Computed properties of Mg5OTe4 (I-4m2)

This crystal was modelled from Mg5STe4 (I-4m2; itself a constructed crystal) by replacing S by O.

How was it computed?
The geometry is from r2SCAN (our DFT code, 500 eV cutoff) under symmetry constraints. Values from PBEsol (our DFT code) and the machine-learned potential MACE-MPA-0 follow a separate relaxation.

Computing times, on virtual CPUs of a shared AMD EPYC server
Method | k-points | One run
r2SCAN (our DFT code) | 5×5×5 | 70 s on 1 CPU
PBEsol (our DFT code) | 5×5×5 | 34 s on 1 CPU
r2SCAN+D3(BJ) (our DFT code) | 5×5×5 | 31 s on 1 CPU
TASK (VASP) | 5×5×5 | not given
HSE06 (our DFT code) | 3×3×3 | 40 s on 2 CPUs
r2SCAN50 (our DFT code) | 3×3×3 | 93 s on 2 CPUs
MACE-MPA-0 | n/a | under 1 s on 1 CPU
One run is the wall time to compute the 10-atom cell from scratch, at fixed geometry with those k-points, plus any analysis of its bands, orbitals and charges, which differs between methods.

An atom moved by 0.9 Å as the cell relaxed, so its bonds may not be those that it was built with. Spin-orbit coupling is left out of the properties listed below, though the crystal holds Te.

What does the calculation predict?
Property | Method and value
Band gap (eV) | r2SCAN gives 2.90, PBEsol gives 2.14
Formation energy (eV/atom) | r2SCAN gives −1.257, PBEsol gives −1.058, MACE-MPA-0 gives −1.092
Volume per atom (Å³) | r2SCAN gives 27.09, PBEsol gives 26.80, MACE-MPA-0 gives 28.07
Mean static permittivity | r2SCAN gives 9.6

In r2SCAN the gap is direct; the valence edge is mainly Te p; the conduction edge is mainly Mg s and Te s. r2SCAN50 typically makes a semiconductor's gap 2.2 eV too wide. The hybrid r2SCAN50 in our DFT code disagrees on the band gap, giving 5.51 eV. TASK in the program VASP disagrees on the band gap, giving 4.02 eV. Local-orbital PBEsol in the program CP2K has no result, as its relaxation didn't settle in 14 steps.

What is known of its stability?
At 0 K, r2SCAN finds no imaginary vibration at the zone centre, though PBEsol finds a vibration that is very soft or unstable.

Where are the atoms?
The crystal is tetragonal, I-4m2 (No. 119), with a = 4.316 Å, c = 29.089 Å. Its sites are Mg 2a (0, 0, 0), 4e (0, 0, 0.2427), 4e (0, 0, 0.3814); O 2c (0, 1/2, 1/4); Te 4f (0, 1/2, 0.0593), 4f (1/2, 0, 0.1778).